Relaxed crystal structures

Ca6Au2Pb (Immm), relaxed in r2SCAN:
{"group": "Immm", "cell": {"a": 9.655, "b": 10.458, "c": 10.949}, "sites": [["Ca", "8n", 0.2862, 0.177, 0], ["Ca", "8m", 0.3101, 0, 0.3403], ["Ca", "8l", 0, 0.1953, 0.2432], ["Au", "4j", 0.5, 0, 0.132], ["Au", "4g", 0, 0.3256, 0], ["Pb", "2c", 0.5, 0.5, 0], ["Pb", "2a", 0, 0, 0]]}

Ca4La2Au2Cd (Immm), relaxed in r2SCAN:
{"group": "Immm", "cell": {"a": 9.82, "b": 10.416, "c": 11.087}, "sites": [["Ca", "8n", 0.2884, 0.1794, 0], ["La", "8m", 0.2998, 0, 0.3375], ["Ca", "8l", 0, 0.1965, 0.2381], ["Au", "4j", 0.5, 0, 0.1309], ["Au", "4g", 0, 0.3369, 0], ["Cd", "2c", 0.5, 0.5, 0], ["Cd", "2a", 0, 0, 0]]}

Ba6Au2Pb (Immm), relaxed in r2SCAN:
{"group": "Immm", "cell": {"a": 10.813, "b": 11.849, "c": 11.911}, "sites": [["Ba", "8n", 0.2791, 0.1735, 0], ["Ba", "8m", 0.3076, 0, 0.3373], ["Ba", "8l", 0, 0.1902, 0.2411], ["Au", "4j", 0.5, 0, 0.1216], ["Au", "4g", 0, 0.3343, 0], ["Pb", "2c", 0.5, 0.5, 0], ["Pb", "2a", 0, 0, 0]]}

AuTl (P63/mmc), relaxed in r2SCAN:
{"group": "P6_3/mmc", "cell": {"a": 5.563, "c": 10.847}, "sites": [["Tl", "4f", "1/3", "2/3", 0.085], ["Tl", "2a", 0, 0, 0], ["Au", "6h", 0.8314, 0.6628, 0.25]]}

Au3Tl2In (P63/mmc), relaxed in r2SCAN:
{"group": "P6_3/mmc", "cell": {"a": 5.815, "c": 9.193}, "sites": [["Tl", "4f", "1/3", "2/3", 0.0629], ["In", "2a", 0, 0, 0], ["Au", "6h", 0.8292, 0.6584, 0.25]]}

Na6PdAu2 (Immm), relaxed in PBE:
{"group": "Immm", "cell": {"a": 9.727, "b": 8.706, "c": 10.68}, "sites": [["Na", "8n", 0.287, 0.1858, 0], ["Na", "8m", 0.2984, 0, 0.3297], ["Na", "8l", 0, 0.1923, 0.2528], ["Pd", "4j", 0.5, 0, 0.1259], ["Au", "4g", 0, 0.3322, 0], ["Au", "2c", 0.5, 0.5, 0], ["Au", "2a", 0, 0, 0]]}

Ba8Sr5Au4Si2 (Immm), relaxed in PBE:
{"group": "Immm", "cell": {"a": 12.069, "b": 11.954, "c": 11.728}, "sites": [["Sr", "8n", 0.3217, 0.1735, 0], ["Ba", "8m", 0.3187, 0, 0.3142], ["Ba", "8l", 0, 0.1827, 0.1863], ["Si", "4j", 0.5, 0, 0.1042], ["Au", "4g", 0, 0.3788, 0], ["Au", "4e", 0.1198, 0, 0], ["Sr", "2c", 0.5, 0.5, 0]]}

Sr4Ca2Au2Pb (Immm), relaxed in r2SCAN:
{"group": "Immm", "cell": {"a": 10.053, "b": 10.937, "c": 11.415}, "sites": [["Sr", "8n", 0.2843, 0.1774, 0], ["Ca", "8m", 0.3155, 0, 0.3419], ["Sr", "8l", 0, 0.1922, 0.2413], ["Au", "4j", 0.5, 0, 0.1349], ["Au", "4g", 0, 0.341, 0], ["Pb", "2c", 0.5, 0.5, 0], ["Pb", "2a", 0, 0, 0]]}

Sr6Au2Pb (Immm), relaxed in r2SCAN:
{"group": "Immm", "cell": {"a": 10.287, "b": 11.22, "c": 11.548}, "sites": [["Sr", "8n", 0.2832, 0.175, 0], ["Sr", "8m", 0.3111, 0, 0.3388], ["Sr", "8l", 0, 0.1917, 0.2425], ["Au", "4j", 0.5, 0, 0.1265], ["Au", "4g", 0, 0.3279, 0], ["Pb", "2c", 0.5, 0.5, 0], ["Pb", "2a", 0, 0, 0]]}
